Relaxed point defects in GeSnO4 (Pbcn)

Each is one defect in a periodic cell, named by the atoms that it adds and removes. Nearby atoms may have rearranged, and its site needn't be the most stable one. Unless it was free, the lattice is the bulk crystal's, which may come from another functional.

O in place of one Ge atom (Ge15O65Sn16, charge -1, atomic moments summing to 0.9 μB), loosely relaxed in r2SCAN:
96
Lattice="0 0 -9.673 9.0761 0 -4.8365 0 -11.5428 0" pbc="T T T"
Sn 9.018 -7.716 -13.365
O 9.036 -10.469 -12.849
O 5.568 -9.399 -12.529
O 5.792 -3.617 -12.544
O 5.76 -6.342 -12.448
O 5.639 -0.574 -12.418
O 7.844 -5.191 -11.767
O 8.167 -10.868 -11.744
O 8.085 -2.136 -11.651
O 7.827 -7.885 -11.639
Sn 6.775 -9.51 -10.864
Ge 6.806 -6.515 -10.892
Sn 4.539 -3.791 -10.891
Ge 4.573 -0.774 -10.885
O 1.243 -7.918 -10.116
O 5.761 -7.872 -10.131
O 1.031 -2.146 -10.123
O 5.586 -2.144 -10.12
O 5.612 -10.953 -10.023
O 1.101 -10.949 -10.046
O 1.215 -5.203 -10.035
O 5.763 -5.183 -10.029
O 8.046 -0.567 -9.417
O 3.303 -6.358 -9.34
O 7.844 -6.346 -9.337
O 3.539 -0.594 -9.338
O 3.514 -9.411 -9.232
O 8.052 -9.413 -9.249
O 3.294 -3.655 -9.233
O 7.839 -3.645 -9.236
Ge 4.537 -10.78 -8.474
Sn 4.515 -7.755 -8.473
Sn 9.065 -7.756 -8.476
Ge 2.253 -5.017 -8.481
Ge 6.802 -4.991 -8.47
Sn 2.27 -1.981 -8.492
Sn 6.85 -1.962 -8.462
O 5.563 -9.397 -7.735
O 1.247 -3.672 -7.704
O 5.786 -3.629 -7.718
O 0.877 -9.421 -7.602
O 1.205 -6.385 -7.619
O 5.736 -6.341 -7.623
O 5.598 -0.574 -7.606
O 1.25 -0.679 -7.451
O 3.532 -10.952 -6.903
O 8.019 -10.954 -6.939
O 3.297 -5.233 -6.922
O 7.837 -5.189 -6.922
O 3.228 -7.964 -6.842
O 7.802 -7.892 -6.838
O 3.542 -2.16 -6.831
O 8.084 -2.113 -6.829
Sn 6.793 -9.587 -6.083
Ge 2.243 -6.571 -6.058
Ge 6.773 -6.534 -6.07
Sn 0.001 -3.807 -6.057
Sn 4.52 -3.799 -6.066
Sn 9.067 -3.765 -6.065
Ge 0.124 -0.832 -6.082
Ge 4.551 -0.795 -6.054
Sn 2.318 -9.624 -5.968
O 1.244 -7.945 -5.293
O 5.716 -7.891 -5.337
O 5.544 -2.167 -5.29
O 1.073 -10.983 -5.161
O 5.565 -10.961 -5.194
O 1.215 -5.222 -5.189
O 5.736 -5.188 -5.194
O 1.031 -2.206 -5.223
O 3.299 -6.376 -4.508
O 7.811 -6.32 -4.523
O 3.509 -0.596 -4.492
O 7.938 -0.601 -4.532
O 3.538 -9.418 -4.355
O 7.862 -9.189 -4.422
O 3.29 -3.652 -4.389
O 7.838 -3.658 -4.404
Sn 6.852 -1.966 -3.672
Ge -0.001 -10.804 -3.629
Ge 4.578 -10.8 -3.621
Sn 4.537 -7.748 -3.621
Ge 2.272 -5.014 -3.637
Ge 6.786 -4.979 -3.647
Sn 2.267 -1.974 -3.591
O 1.016 -9.4 -2.911
O 1.261 -3.657 -2.858
O 1.222 -6.364 -2.776
O 1.028 -0.59 -2.762
O 3.536 -10.981 -2.089
O 3.322 -5.215 -2.084
O 3.278 -7.932 -1.974
O 3.537 -2.14 -1.969
Sn 2.239 -9.621 -1.222
Ge 2.26 -6.56 -1.221
Ge 0.01 -0.674 -1.071

O in place of one Ge atom (Ge15O65Sn16, charge -3, atomic moments summing to 0.9 μB), loosely relaxed in r2SCAN:
96
Lattice="0 0 -9.673 9.0761 0 -4.8365 0 -11.5428 0" pbc="T T T"
Sn 9.003 -7.84 -13.389
O 5.769 -3.63 -12.555
O 5.543 -9.403 -12.545
O 5.731 -6.335 -12.448
O 5.556 -0.62 -12.441
O 7.894 -11.067 -11.7
O 7.786 -7.864 -11.661
O 7.823 -5.183 -11.749
O 8.045 -2.176 -11.654
Sn 6.831 -9.592 -10.923
Ge 6.783 -6.537 -10.893
Sn 4.522 -3.786 -10.895
Sn 9.069 -3.787 -10.895
Ge 4.537 -0.778 -10.882
O 1.217 -7.898 -10.199
O 1.134 -10.987 -10.051
O 5.782 -7.913 -10.125
O 1.217 -5.199 -10.058
O 1.021 -2.161 -10.119
O 5.565 -2.156 -10.123
O 5.585 -10.976 -10.017
O 5.741 -5.197 -10.026
O 3.57 -9.402 -9.271
O 8.068 -9.423 -9.254
O 3.3 -6.376 -9.348
O 7.837 -6.353 -9.339
O 3.529 -0.611 -9.322
O 8.052 -0.613 -9.343
O 3.275 -3.655 -9.233
O 7.824 -3.659 -9.236
Ge 4.551 -10.787 -8.473
Ge 9.073 -10.83 -8.464
Sn 4.543 -7.77 -8.464
Sn 9.06 -7.775 -8.483
Ge 2.237 -5.031 -8.493
Ge 6.798 -5.003 -8.473
Sn 2.226 -1.961 -8.46
Sn 6.845 -1.97 -8.461
O 1.497 -9.324 -7.987
O 5.573 -9.418 -7.696
O 1.226 -3.69 -7.716
O 5.776 -3.64 -7.721
O 1.204 -6.427 -7.643
O 5.737 -6.334 -7.616
O 5.593 -0.597 -7.599
O 1.159 -0.638 -7.525
O 0.361 -9.61 -7.132
O 3.527 -10.976 -6.91
O 8.022 -10.958 -6.935
O 7.792 -7.882 -6.862
O 3.288 -5.22 -6.935
O 7.836 -5.188 -6.92
O 3.33 -7.925 -6.777
O 3.529 -2.168 -6.827
O 8.076 -2.137 -6.833
Ge 0.011 -0.731 -6.173
Ge 2.252 -6.576 -6.081
Ge 6.786 -6.54 -6.058
Sn 4.516 -3.803 -6.069
Sn 9.06 -3.761 -6.064
Ge 4.547 -0.8 -6.051
Sn 2.299 -9.636 -5.996
Sn 6.833 -9.585 -6.014
O 1.263 -7.937 -5.291
O 5.721 -7.88 -5.328
O 0.994 -2.17 -5.274
O 5.534 -2.179 -5.29
O 5.546 -10.967 -5.192
O 1.209 -5.221 -5.212
O 5.738 -5.187 -5.197
O 1.093 -11.03 -5.13
O 7.903 -0.626 -4.572
O 3.299 -6.358 -4.514
O 7.819 -6.333 -4.512
O 3.493 -0.606 -4.503
O 3.518 -9.425 -4.37
O 7.956 -9.312 -4.44
O 7.827 -3.665 -4.404
O 3.269 -3.648 -4.406
Ge 2.256 -5.015 -3.656
Sn 6.845 -1.956 -3.655
Ge 4.555 -10.803 -3.624
Sn 4.531 -7.757 -3.642
Ge 6.792 -4.994 -3.639
Sn 2.22 -1.967 -3.638
O 1.018 -9.411 -2.912
O 1.237 -3.662 -2.883
O 1.217 -6.362 -2.801
O 1.03 -0.605 -2.744
O 3.513 -10.976 -2.091
O 3.306 -5.205 -2.095
O 3.281 -7.927 -1.996
O 3.496 -2.149 -1.978
Sn 2.221 -9.618 -1.212
Ge 2.26 -6.561 -1.242
Ge 0.008 -0.67 -1.058

O in place of one Ge atom (Ge15O65Sn16, charge +1, atomic moments summing to 0.8 μB), loosely relaxed in r2SCAN:
96
Lattice="0 0 -9.673 9.0761 0 -4.8365 0 -11.5428 0" pbc="T T T"
O 8.162 -9.369 -13.928
Sn 6.819 -1.995 -13.29
O 5.609 -9.406 -12.54
O 5.767 -3.641 -12.544
O 5.775 -6.349 -12.435
O 5.594 -0.6 -12.428
O 7.862 -5.199 -11.766
O 7.958 -10.97 -11.675
O 7.856 -7.896 -11.658
O 8.028 -2.162 -11.62
Ge 9.05 -0.751 -10.956
Ge 6.823 -6.531 -10.884
Sn 4.538 -3.797 -10.885
Ge 4.538 -0.783 -10.884
Sn 6.805 -9.569 -10.846
O 1.119 -10.97 -10.092
O 1.22 -7.896 -10.11
O 5.787 -7.907 -10.14
O 1.048 -2.163 -10.147
O 5.561 -2.143 -10.114
O 5.556 -10.967 -10.008
O 1.214 -5.199 -10.001
O 5.768 -5.202 -10.021
O 3.301 -6.35 -9.332
O 7.855 -6.36 -9.328
O 3.481 -0.6 -9.34
O 8.04 -0.571 -9.338
O 3.468 -9.406 -9.228
O 8.038 -9.4 -9.183
O 3.31 -3.641 -9.224
O 7.835 -3.644 -9.22
Ge 4.484 -10.797 -8.49
O 0 -10.205 -8.466
Sn 4.512 -7.75 -8.505
Sn 0 -7.53 -8.465
Ge 2.294 -4.988 -8.458
Ge 6.807 -5.003 -8.468
Sn 2.258 -1.997 -8.48
Sn 6.814 -1.975 -8.458
O 0.914 -9.369 -7.838
O 5.508 -9.411 -7.756
O 1.257 -3.657 -7.695
O 5.789 -3.644 -7.701
O 5.761 -6.39 -7.618
O 1.262 -6.319 -7.569
O 1.026 -0.665 -7.632
O 5.573 -0.561 -7.596
O 3.464 -10.976 -6.911
O 8.044 -10.951 -6.879
O 3.34 -5.228 -6.909
O 7.844 -5.221 -6.918
O 3.247 -7.966 -6.833
O 7.836 -7.948 -6.772
O 3.517 -2.151 -6.816
O 8.073 -2.114 -6.816
Sn 6.732 -9.606 -6.174
Ge 6.783 -6.555 -6.069
Sn 9.064 -3.791 -6.059
Ge 2.294 -6.554 -6.026
Sn 0.012 -3.791 -6.036
Sn 4.538 -3.801 -6.048
Ge 4.538 -0.799 -6.048
Sn 2.345 -9.605 -5.919
O 5.831 -7.966 -5.261
O 1.241 -7.948 -5.323
O 5.558 -2.152 -5.279
O 1.003 -2.114 -5.278
O 1.034 -10.952 -5.216
O 5.613 -10.977 -5.184
O 1.233 -5.22 -5.177
O 5.737 -5.228 -5.187
O 3.316 -6.39 -4.477
O 7.815 -6.32 -4.525
O 8.05 -0.661 -4.461
O 3.503 -0.56 -4.499
O 7.82 -3.657 -4.4
O 3.287 -3.644 -4.393
O 3.57 -9.41 -4.339
Ge 0.001 -10.785 -3.629
Ge 4.593 -10.797 -3.605
Sn 0 -7.75 -3.629
Sn 4.565 -7.75 -3.59
Ge 2.269 -5.003 -3.626
Ge 6.782 -4.987 -3.637
Sn 2.262 -1.975 -3.637
O 1.04 -9.4 -2.912
O 1.241 -3.643 -2.875
O 1.222 -6.36 -2.767
O 1.036 -0.572 -2.755
O 3.52 -10.967 -2.086
O 3.308 -5.202 -2.073
O 3.289 -7.906 -1.954
O 3.514 -2.143 -1.98
Sn 2.272 -9.569 -1.249
Ge 2.253 -6.531 -1.21
Ge 0.024 -0.752 -1.137

O in place of one Sn atom (Ge16O65Sn15, charge +2, atomic moments summing to 1.6 μB), loosely relaxed in r2SCAN:
96
Lattice="0 0 -9.673 9.0761 0 -4.8365 0 -11.5428 0" pbc="T T T"
O 8.376 -7.913 -13.554
Sn 6.846 -1.903 -13.312
Ge 6.738 -4.898 -13.216
O 5.6 -9.389 -12.566
O 5.876 -6.408 -12.484
O 5.755 -3.569 -12.519
O 5.6 -0.556 -12.432
O 8.06 -10.929 -11.753
O 7.882 -5.217 -11.779
O 8.051 -2.123 -11.644
O 7.923 -7.946 -11.426
Sn 6.768 -9.613 -10.856
Ge 6.796 -6.532 -10.853
Sn 4.516 -3.761 -10.863
Ge 4.537 -0.776 -10.893
O 1.229 -7.936 -10.25
O 5.751 -7.898 -10.135
O 0.995 -2.113 -10.083
O 5.551 -2.134 -10.105
O 5.561 -10.987 -10.011
O 1.014 -10.884 -10.025
O 1.203 -5.187 -10.025
O 5.76 -5.179 -10.038
O 3.459 -0.58 -9.352
O 3.505 -9.409 -9.268
O 3.213 -6.393 -9.313
O 7.847 -6.322 -9.325
O 8.023 -0.556 -9.324
O 8.049 -9.393 -9.23
O 3.285 -3.641 -9.216
O 7.836 -3.623 -9.209
Ge 4.483 -10.796 -8.48
Sn 4.496 -7.756 -8.503
Ge 2.256 -4.979 -8.464
Ge 6.809 -4.977 -8.465
Sn 6.808 -1.953 -8.453
Ge 0.152 -10.724 -8.383
Sn 2.272 -1.982 -8.446
O 5.518 -9.403 -7.78
O 1.113 -9.403 -7.717
O 1.23 -3.645 -7.695
O 5.802 -3.632 -7.681
O 1.225 -6.376 -7.607
O 5.717 -6.328 -7.649
O 1.064 -0.607 -7.569
O 5.579 -0.563 -7.602
O 3.506 -10.966 -6.906
O 8.031 -10.932 -6.908
O 7.791 -7.93 -6.876
O 3.337 -5.174 -6.913
O 7.847 -5.234 -6.874
O 3.281 -7.873 -6.836
O 3.53 -2.148 -6.805
O 8.045 -2.11 -6.774
Sn 6.715 -9.585 -6.184
Ge 6.732 -6.588 -6.152
Sn 2.242 -9.558 -6.079
Ge 4.54 -0.775 -6.053
Ge 2.302 -6.522 -6.025
Sn 0 -3.776 -6.032
Sn 4.555 -3.793 -6.032
Ge 0 -0.76 -6.028
O 1.297 -7.886 -5.254
O 5.757 -7.923 -5.334
O 1.021 -2.13 -5.271
O 5.589 -2.135 -5.28
O 1.053 -10.969 -5.158
O 5.611 -10.964 -5.192
O 1.233 -5.183 -5.195
O 5.86 -5.253 -5.14
O 7.99 -6.817 -4.503
O 3.353 -6.309 -4.495
O 3.517 -0.577 -4.498
O 8.05 -0.44 -4.464
O 3.531 -9.405 -4.417
O 7.993 -9.18 -4.409
O 7.834 -3.661 -4.37
O 3.313 -3.62 -4.381
Ge 4.557 -10.768 -3.65
Sn 0.011 -7.729 -3.672
Ge 0.01 -10.764 -3.625
Sn 4.524 -7.754 -3.645
Ge 2.279 -4.972 -3.633
Sn 2.27 -1.947 -3.628
O 1.022 -9.375 -2.864
O 1.25 -3.618 -2.871
O 1.224 -6.332 -2.782
O 1.044 -0.555 -2.735
O 3.517 -10.966 -2.104
O 3.335 -5.181 -2.079
O 3.321 -7.881 -1.986
O 3.5 -2.125 -1.967
Sn 2.32 -9.591 -1.258
Ge 2.267 -6.504 -1.249
Sn 0.006 -3.773 -1.217
Ge 0 -0.732 -1.182

O in place of one Sn atom (Ge16O65Sn15, charge -2), loosely relaxed in r2SCAN:
96
Lattice="0 0 -9.673 9.0761 0 -4.8365 0 -11.5428 0" pbc="T T T"
O 8.631 -7.628 -14.121
Sn 6.829 -1.942 -13.291
Ge 6.749 -4.946 -13.211
O 5.514 -9.406 -12.54
O 5.775 -6.348 -12.456
O 5.748 -3.581 -12.524
O 5.573 -0.573 -12.434
O 8.031 -10.977 -11.734
O 7.828 -5.181 -11.739
O 8.039 -2.146 -11.626
O 7.792 -7.942 -11.524
Sn 2.266 -9.55 -10.876
Sn 6.815 -9.541 -10.895
Ge 6.829 -6.604 -10.872
Ge 4.539 -0.758 -10.88
Sn 4.515 -3.789 -10.839
O 1.328 -7.901 -10.214
O 5.713 -7.892 -10.072
O 1.025 -2.13 -10.115
O 5.559 -2.132 -10.11
O 5.589 -10.962 -10.02
O 1.02 -10.937 -10.019
O 1.219 -5.172 -10.028
O 5.78 -5.175 -10.035
O 3.335 -6.299 -9.347
O 7.854 -6.327 -9.306
O 3.499 -0.579 -9.326
O 8.041 -0.595 -9.329
O 3.529 -9.423 -9.237
O 8.05 -9.432 -9.197
O 3.272 -3.626 -9.207
O 7.846 -3.623 -9.225
Ge 4.542 -10.771 -8.46
Sn 4.481 -7.738 -8.466
Ge 6.814 -4.99 -8.483
Sn 6.825 -1.971 -8.461
Ge 0.031 -10.631 -8.425
Ge 2.235 -5.022 -8.426
Sn 2.267 -1.964 -8.445
O 1.134 -9.464 -7.713
O 5.548 -9.409 -7.689
O 1.244 -3.585 -7.699
O 5.806 -3.621 -7.697
O 5.736 -6.314 -7.62
O 1.256 -6.242 -7.553
O 1.03 -0.607 -7.604
O 5.596 -0.586 -7.6
O 3.511 -10.983 -6.908
O 8.027 -10.986 -6.919
O 7.781 -7.92 -6.887
O 7.851 -5.187 -6.905
O 3.378 -5.141 -6.891
O 3.325 -7.893 -6.784
O 3.535 -2.137 -6.797
O 8.056 -2.139 -6.787
Sn 2.231 -9.556 -6.097
Sn 6.806 -9.585 -6.057
Ge 6.776 -6.559 -6.123
Ge 2.237 -6.522 -6.091
Sn 0.015 -3.806 -6.061
Ge 0.011 -0.763 -6.059
Sn 4.562 -3.793 -6.028
Ge 4.539 -0.768 -6.046
Ge 9.075 -0.752 -6.011
O 1.28 -7.894 -5.253
O 5.781 -7.9 -5.306
O 1.023 -2.142 -5.278
O 5.581 -2.141 -5.276
O 1.055 -10.988 -5.162
O 5.569 -10.984 -5.181
O 1.229 -5.156 -5.154
O 5.838 -5.208 -5.147
O 7.908 -6.525 -4.557
O 3.322 -6.322 -4.518
O 3.496 -0.596 -4.485
O 8.041 -0.574 -4.474
O 3.503 -9.417 -4.429
O 7.833 -3.669 -4.36
O 3.315 -3.619 -4.368
O 7.865 -9.507 -4.343
Sn 0.013 -7.755 -3.652
Sn 4.523 -7.747 -3.661
Ge 0.007 -10.784 -3.626
Ge 4.518 -10.766 -3.635
Ge 2.277 -5 -3.634
Sn 2.263 -1.973 -3.619
O 1.03 -9.42 -2.876
O 1.256 -3.622 -2.858
O 1.232 -6.331 -2.78
O 1.04 -0.591 -2.743
O 3.478 -10.968 -2.075
O 3.321 -5.176 -2.079
O 3.33 -7.889 -2.006
O 3.51 -2.129 -1.955
Ge 2.275 -6.528 -1.212
Sn 0.012 -3.787 -1.204

O in place of one Sn atom (Ge16O65Sn15, charge -4), loosely relaxed in r2SCAN:
96
Lattice="0 0 -9.673 9.0761 0 -4.8365 0 -11.5428 0" pbc="T T T"
O 8.355 -7.272 -13.675
Sn 6.814 -1.951 -13.293
O 5.521 -9.416 -12.531
O 5.808 -6.37 -12.462
O 5.758 -3.609 -12.539
O 5.566 -0.581 -12.435
O 8.036 -10.998 -11.725
O 7.821 -5.165 -11.738
O 8.036 -2.151 -11.624
O 7.873 -7.989 -11.383
Sn 6.818 -9.562 -10.892
Sn 2.26 -9.546 -10.866
Ge 6.865 -6.611 -10.902
Sn 4.52 -3.811 -10.864
Ge 4.534 -0.765 -10.881
O 1.298 -7.957 -10.228
O 1.055 -2.155 -10.151
O 5.723 -7.895 -10.078
O 1.266 -5.157 -10.056
O 5.559 -2.139 -10.126
O 1.056 -10.989 -10.022
O 5.604 -10.98 -10.013
O 5.777 -5.191 -10.047
O 3.339 -6.323 -9.352
O 7.855 -6.323 -9.309
O 3.513 -0.588 -9.322
O 8.049 -0.614 -9.33
O 8.028 -9.461 -9.159
O 3.561 -9.432 -9.227
O 3.292 -3.635 -9.211
O 7.837 -3.619 -9.248
Ge 0.017 -10.642 -8.451
Sn 9.074 -7.769 -8.484
Sn 4.506 -7.744 -8.459
Ge 6.802 -4.986 -8.503
Sn 2.264 -1.969 -8.472
Sn 6.823 -1.978 -8.472
Ge 4.569 -10.77 -8.449
Ge 2.237 -5.037 -8.446
O 1.132 -9.479 -7.716
O 5.573 -9.413 -7.661
O 1.243 -3.591 -7.716
O 5.779 -3.61 -7.734
O 5.748 -6.318 -7.616
O 1.261 -6.249 -7.551
O 1.042 -0.613 -7.606
O 5.596 -0.598 -7.601
O 7.831 -5.138 -6.955
O 3.511 -10.983 -6.913
O 8.032 -11.009 -6.918
O 7.806 -7.886 -6.855
O 3.362 -5.141 -6.91
O 3.336 -7.896 -6.783
O 8.062 -2.151 -6.81
O 3.516 -2.123 -6.806
Sn 2.229 -9.556 -6.097
Ge 2.239 -6.528 -6.09
Ge 6.793 -6.517 -6.086
Sn 0.009 -3.82 -6.076
Sn 4.536 -3.776 -6.052
Ge 0.011 -0.774 -6.069
Sn 6.861 -9.556 -6.004
Sn 9.075 -3.811 -6.031
Ge 4.537 -0.759 -6.042
O 5.792 -7.876 -5.301
O 1.026 -2.153 -5.29
O 5.56 -2.128 -5.285
O 1.055 -11 -5.165
O 5.564 -10.987 -5.185
O 1.292 -7.903 -5.234
O 1.229 -5.158 -5.155
O 5.738 -5.142 -5.19
O 7.89 -6.104 -4.644
O 3.319 -6.325 -4.524
O 8.077 -0.663 -4.468
O 3.487 -0.598 -4.482
O 7.867 -9.634 -4.351
O 3.516 -9.418 -4.435
O 3.296 -3.618 -4.374
O 7.818 -3.583 -4.384
Sn 4.551 -7.74 -3.667
Ge 0.008 -10.802 -3.62
Ge 4.523 -10.764 -3.637
Ge 2.277 -5.014 -3.624
Ge 6.787 -4.97 -3.616
Sn 2.258 -1.987 -3.624
O 1.038 -9.442 -2.899
O 1.249 -3.636 -2.859
O 1.222 -6.343 -2.784
O 1.044 -0.61 -2.753
O 3.481 -10.971 -2.073
O 3.326 -5.206 -2.085
O 3.349 -7.898 -2.037
O 3.511 -2.138 -1.962
Ge 2.241 -6.596 -1.202
Ge 0 -0.773 -1.176

O in place of one Sn atom (Ge16O65Sn15, charge +3, atomic moments summing to 0.8 μB), loosely relaxed in r2SCAN:
96
Lattice="0 0 -9.673 9.0761 0 -4.8365 0 -11.5428 0" pbc="T T T"
O 8.391 -7.938 -13.509
Sn 6.839 -1.921 -13.312
Ge 6.735 -4.886 -13.216
O 5.625 -9.386 -12.564
O 5.875 -6.389 -12.489
O 5.752 -3.56 -12.517
O 5.63 -0.548 -12.412
O 8.13 -10.855 -11.751
O 7.887 -5.212 -11.786
O 8.059 -2.101 -11.646
O 7.881 -7.946 -11.469
Ge 6.804 -6.535 -10.864
Sn 4.516 -3.765 -10.859
Sn 9.074 -3.769 -10.866
Ge 4.537 -0.774 -10.886
Sn 6.764 -9.59 -10.844
O 1.225 -7.926 -10.239
O 5.728 -7.894 -10.136
O 0.994 -2.108 -10.093
O 5.549 -2.126 -10.101
O 1.004 -10.869 -10.036
O 5.527 -10.949 -10.01
O 1.193 -5.185 -10.035
O 5.756 -5.183 -10.04
O 3.168 -6.419 -9.305
O 7.842 -6.325 -9.329
O 3.452 -0.576 -9.349
O 8.02 -0.542 -9.344
O 3.384 -9.415 -9.191
O 8.033 -9.392 -9.214
O 3.281 -3.65 -9.221
O 7.832 -3.619 -9.216
Ge 4.467 -10.801 -8.467
Sn 4.483 -7.746 -8.502
Ge 2.233 -4.977 -8.465
Ge 6.805 -4.976 -8.474
Sn 2.28 -1.991 -8.454
Sn 6.805 -1.95 -8.458
Ge 0.113 -10.799 -8.433
O 5.497 -9.398 -7.788
O 1.169 -9.42 -7.735
O 5.712 -6.333 -7.655
O 1.224 -3.635 -7.695
O 5.799 -3.631 -7.689
O 1.229 -6.382 -7.611
O 1.075 -0.595 -7.582
O 5.575 -0.556 -7.601
O 3.497 -10.967 -6.888
O 8.028 -10.934 -6.913
O 7.808 -7.924 -6.852
O 3.33 -5.188 -6.925
O 7.842 -5.238 -6.879
O 3.288 -7.896 -6.818
O 3.529 -2.144 -6.807
O 8.046 -2.112 -6.792
Sn 6.712 -9.581 -6.199
Ge 6.721 -6.583 -6.161
Sn 9.075 -3.774 -6.067
Sn 2.328 -9.57 -5.967
Ge 2.302 -6.53 -6.031
Sn 4.551 -3.798 -6.047
Ge 0.021 -0.756 -6.027
Ge 4.548 -0.784 -6.045
Ge 9.075 -0.744 -6.045
O 1.281 -7.914 -5.283
O 5.769 -7.925 -5.328
O 1.028 -2.122 -5.274
O 5.591 -2.141 -5.282
O 1.062 -10.951 -5.162
O 5.616 -10.955 -5.196
O 1.226 -5.193 -5.204
O 5.863 -5.256 -5.141
O 3.345 -6.326 -4.495
O 3.531 -0.568 -4.487
O 8.036 -0.464 -4.483
O 3.554 -9.399 -4.354
O 8.013 -9.187 -4.383
O 8.012 -6.868 -4.444
O 7.836 -3.658 -4.372
O 3.315 -3.623 -4.394
Sn 0.005 -7.727 -3.677
Ge 2.279 -4.972 -3.651
Ge 0.002 -10.757 -3.63
Ge 4.597 -10.773 -3.632
Sn 4.548 -7.738 -3.628
Sn 2.28 -1.949 -3.629
O 1.02 -9.37 -2.876
O 1.254 -3.619 -2.879
O 1.223 -6.333 -2.798
O 1.047 -0.544 -2.747
O 3.528 -10.966 -2.101
O 3.337 -5.185 -2.086
O 3.33 -7.88 -1.973
O 3.507 -2.122 -1.968
Sn 2.319 -9.585 -1.295
Ge 2.264 -6.492 -1.268

O in place of one Sn atom (Ge16O65Sn15, charge +1, atomic moments summing to 0.9 μB), loosely relaxed in r2SCAN:
96
Lattice="0 0 -9.673 9.0761 0 -4.8365 0 -11.5428 0" pbc="T T T"
O 8.439 -7.889 -13.589
Sn 6.838 -1.901 -13.306
Ge 6.734 -4.896 -13.215
O 5.603 -9.397 -12.57
O 5.873 -6.396 -12.483
O 5.747 -3.566 -12.521
O 5.58 -0.559 -12.427
O 8.047 -10.944 -11.757
O 7.875 -5.212 -11.779
O 8.04 -2.133 -11.638
O 7.906 -7.946 -11.458
Sn 6.766 -9.612 -10.86
Ge 6.805 -6.537 -10.858
Sn 4.503 -3.773 -10.861
Ge 4.517 -0.766 -10.888
Ge 9.069 -0.768 -10.866
O 1.249 -7.918 -10.27
O 5.763 -7.898 -10.132
O 0.99 -2.114 -10.082
O 5.539 -2.134 -10.106
O 5.563 -10.991 -10.008
O 1.009 -10.9 -10.023
O 1.208 -5.175 -10.021
O 5.776 -5.171 -10.043
O 3.518 -9.412 -9.264
O 3.285 -6.329 -9.337
O 7.857 -6.331 -9.325
O 3.458 -0.579 -9.338
O 8.016 -0.568 -9.325
O 8.049 -9.399 -9.24
O 3.285 -3.625 -9.213
O 7.838 -3.626 -9.207
Ge 4.486 -10.789 -8.474
Sn 4.48 -7.746 -8.514
Ge 2.268 -4.99 -8.47
Ge 6.813 -4.988 -8.468
Sn 6.801 -1.961 -8.453
Ge 0.157 -10.726 -8.38
Sn 2.272 -1.985 -8.444
O 5.516 -9.398 -7.771
O 1.138 -9.446 -7.702
O 1.236 -3.647 -7.692
O 5.804 -3.637 -7.682
O 1.242 -6.339 -7.597
O 5.719 -6.328 -7.648
O 1.052 -0.628 -7.57
O 5.58 -0.566 -7.598
O 3.508 -10.97 -6.899
O 8.024 -10.937 -6.911
O 7.767 -7.938 -6.893
O 3.347 -5.166 -6.909
O 7.849 -5.234 -6.875
O 3.289 -7.877 -6.831
O 3.531 -2.145 -6.8
O 8.039 -2.116 -6.772
Sn 6.718 -9.583 -6.175
Ge 6.741 -6.592 -6.152
Sn 2.24 -9.562 -6.066
Ge 2.3 -6.525 -6.036
Sn 0.002 -3.783 -6.034
Sn 4.555 -3.794 -6.03
Ge 4.539 -0.77 -6.046
Ge 9.07 -0.733 -6.015
O 1.292 -7.882 -5.258
O 5.76 -7.921 -5.329
O 1.015 -2.137 -5.272
O 5.586 -2.134 -5.278
O 1.048 -10.99 -5.164
O 5.605 -10.962 -5.18
O 1.237 -5.178 -5.2
O 5.866 -5.25 -5.144
O 8.001 -6.796 -4.517
O 3.359 -6.304 -4.505
O 3.51 -0.579 -4.49
O 8.038 -0.448 -4.464
O 3.533 -9.403 -4.423
O 8.016 -9.167 -4.409
O 7.832 -3.656 -4.365
O 3.312 -3.618 -4.38
Ge 0.007 -10.771 -3.633
Ge 4.536 -10.762 -3.633
Sn 0.031 -7.741 -3.642
Sn 4.525 -7.749 -3.647
Ge 2.282 -4.982 -3.63
Sn 2.263 -1.952 -3.625
O 1.03 -9.406 -2.908
O 1.248 -3.617 -2.872
O 1.23 -6.315 -2.797
O 1.03 -0.57 -2.739
O 3.495 -10.94 -2.082
O 3.322 -5.186 -2.073
O 3.354 -7.873 -2.005
O 3.49 -2.123 -1.962
Sn 2.266 -9.523 -1.234
Ge 2.24 -6.549 -1.225
Sn 0.009 -3.778 -1.215
